Relaxed structures: Fm-3m Yb(100) on P-62m TaN(10-11)

4 cells of Yb(100) on 2 of TaN(10-11), with [001] along [1-210]; the film is strained by +0.1% and −2.9% in the plane and +2.1% along its normal. The learned potential PET-MAD placed the film on the substrate, for up to three pairs of terminations. DFT then relaxed up to 6 Å on each side of the interface, with the rest of the substrate held and the rest of the film rigid, and the same atoms of each slab alone.

The interface (30 N, 30 Ta and 20 Yb atoms), relaxed in r2SCAN+rVV10:
80
Lattice="5.1927 0 0 0 10.7074 0 0 0 38.4" pbc="T T F"
N 0.972 4.712 6.603
N 3.568 10.066 6.603
Ta 0.039 3.071 7.201
Ta 2.635 8.425 7.201
N 0.6 1.016 7.388
N 3.196 6.369 7.388
Ta 2.591 0.841 7.482
Ta 5.188 6.194 7.482
Ta 2.62 4.362 7.857
Ta 0.024 9.716 7.857
N 3.585 2.397 8.402
N 0.989 7.751 8.402
N 1.011 3.247 8.976
N 3.607 8.601 8.976
Ta 5.19 1.418 9.506
Ta 2.594 6.772 9.506
N 3.156 4.728 9.905
Ta 5.182 4.753 9.897
N 0.559 10.082 9.905
Ta 2.585 10.106 9.897
Ta 2.6 2.679 10.303
Ta 0.004 8.033 10.303
N 3.611 0.853 10.865
N 1.015 6.206 10.865
N 1.013 1.682 11.398
N 3.61 7.036 11.398
Ta 2.596 5.2 11.947
Ta 0 10.553 11.947
Ta 0 3.152 12.354
N 3.153 3.152 12.354
N 0.557 8.506 12.354
Ta 2.596 8.506 12.354
Ta 2.591 1.111 12.752
Ta 5.188 6.456 12.772
N 1.016 4.631 13.316
N 3.62 9.985 13.293
N 1.01 0.1 13.82
N 3.611 5.45 13.852
Ta 2.592 3.631 14.414
Ta 0.004 8.966 14.389
N 3.148 1.583 14.766
Ta 5.19 1.597 14.778
N 0.562 6.922 14.803
Ta 2.598 6.933 14.808
Ta 0.001 4.884 15.248
Ta 2.594 10.232 15.169
N 3.636 8.413 15.721
N 1.02 3.067 15.757
N 3.582 3.909 16.294
N 0.999 9.257 16.257
Ta 2.612 1.968 16.823
Ta 0.025 7.378 16.867
Ta 5.175 0.114 17.121
N 3.172 10.679 17.141
N 0.561 5.336 17.277
Ta 2.6 5.414 17.33
Ta 2.617 8.649 17.529
Ta 5.145 3.203 17.624
N 1.05 1.518 18.203
N 3.644 6.974 18.241
Yb 5.152 5.635 19.607
Yb 2.543 2.883 19.805
Yb 0.345 0.102 20.068
Yb 2.784 7.83 20.341
Yb 0.103 2.807 22.574
Yb 2.787 0.108 22.709
Yb 2.701 5.343 22.703
Yb 0.16 8.058 22.797
Yb 0.145 0.062 25.286
Yb 2.741 2.739 25.286
Yb 0.145 5.415 25.286
Yb 2.741 8.092 25.286
Yb 2.743 0.061 28.177
Yb 0.146 2.738 28.177
Yb 2.743 5.415 28.177
Yb 0.146 8.092 28.177
Yb 0.151 0.062 31.022
Yb 2.747 2.739 31.022
Yb 0.151 5.416 31.022
Yb 2.747 8.093 31.022

The slab of P-62m TaN(10-11) alone (30 N and 30 Ta atoms), relaxed in r2SCAN+rVV10:
60
Lattice="5.1927 0 0 0 10.7074 0 0 0 25.6" pbc="T T F"
N 0.972 4.712 7.046
N 3.568 10.066 7.046
Ta 0.039 3.071 7.644
Ta 2.635 8.425 7.644
N 0.6 1.016 7.832
N 3.196 6.369 7.832
Ta 2.591 0.841 7.925
Ta 5.188 6.194 7.925
Ta 2.62 4.362 8.301
Ta 0.024 9.716 8.301
N 3.585 2.397 8.846
N 0.989 7.751 8.846
N 1.011 3.247 9.419
N 3.607 8.601 9.419
Ta 5.19 1.418 9.949
Ta 2.594 6.772 9.949
N 3.156 4.728 10.348
Ta 5.182 4.753 10.341
N 0.559 10.082 10.348
Ta 2.585 10.106 10.341
Ta 2.6 2.679 10.747
Ta 0.004 8.033 10.747
N 3.611 0.853 11.308
N 1.015 6.206 11.308
N 1.013 1.682 11.841
N 3.61 7.036 11.841
Ta 2.596 5.2 12.391
Ta 0 10.553 12.391
Ta 0 3.152 12.797
N 3.153 3.152 12.797
N 0.557 8.506 12.797
Ta 2.596 8.506 12.797
Ta 2.592 1.107 13.207
Ta 5.189 6.46 13.207
N 1.018 4.63 13.75
N 3.614 9.984 13.75
N 1.015 0.092 14.273
N 3.612 5.446 14.273
Ta 2.596 3.621 14.843
Ta 0 8.974 14.843
N 3.148 1.582 15.238
Ta 5.181 1.574 15.226
N 0.552 6.936 15.238
Ta 2.585 6.928 15.226
Ta 5.191 4.888 15.65
Ta 2.595 10.241 15.65
N 1.019 3.054 16.174
N 3.615 8.407 16.174
N 3.599 3.907 16.714
N 1.003 9.261 16.714
Ta 2.632 1.973 17.314
Ta 0.035 7.326 17.314
Ta 0.002 0.104 17.637
Ta 2.599 5.458 17.637
N 0.596 5.305 17.699
N 3.192 10.659 17.699
Ta 0.039 3.211 17.968
Ta 2.635 8.565 17.968
N 0.989 1.582 18.527
N 3.585 6.936 18.527

The strained slab of Fm-3m Yb(100) alone (20 Yb atoms), relaxed in r2SCAN+rVV10:
20
Lattice="5.1927 0 0 0 10.7074 0 0 0 25.6" pbc="T T F"
Yb 0.163 0.026 7.658
Yb 2.76 2.703 7.658
Yb 0.163 5.38 7.658
Yb 2.76 8.057 7.658
Yb 2.759 0.026 10.217
Yb 0.163 2.703 10.217
Yb 2.759 5.38 10.217
Yb 0.163 8.057 10.217
Yb 0.162 0.027 12.819
Yb 2.759 2.704 12.819
Yb 0.162 5.38 12.819
Yb 2.759 8.057 12.819
Yb 2.76 0.026 15.71
Yb 0.164 2.703 15.71
Yb 2.76 5.38 15.71
Yb 0.164 8.057 15.71
Yb 0.168 0.027 18.555
Yb 2.765 2.704 18.555
Yb 0.168 5.381 18.555
Yb 2.765 8.058 18.555
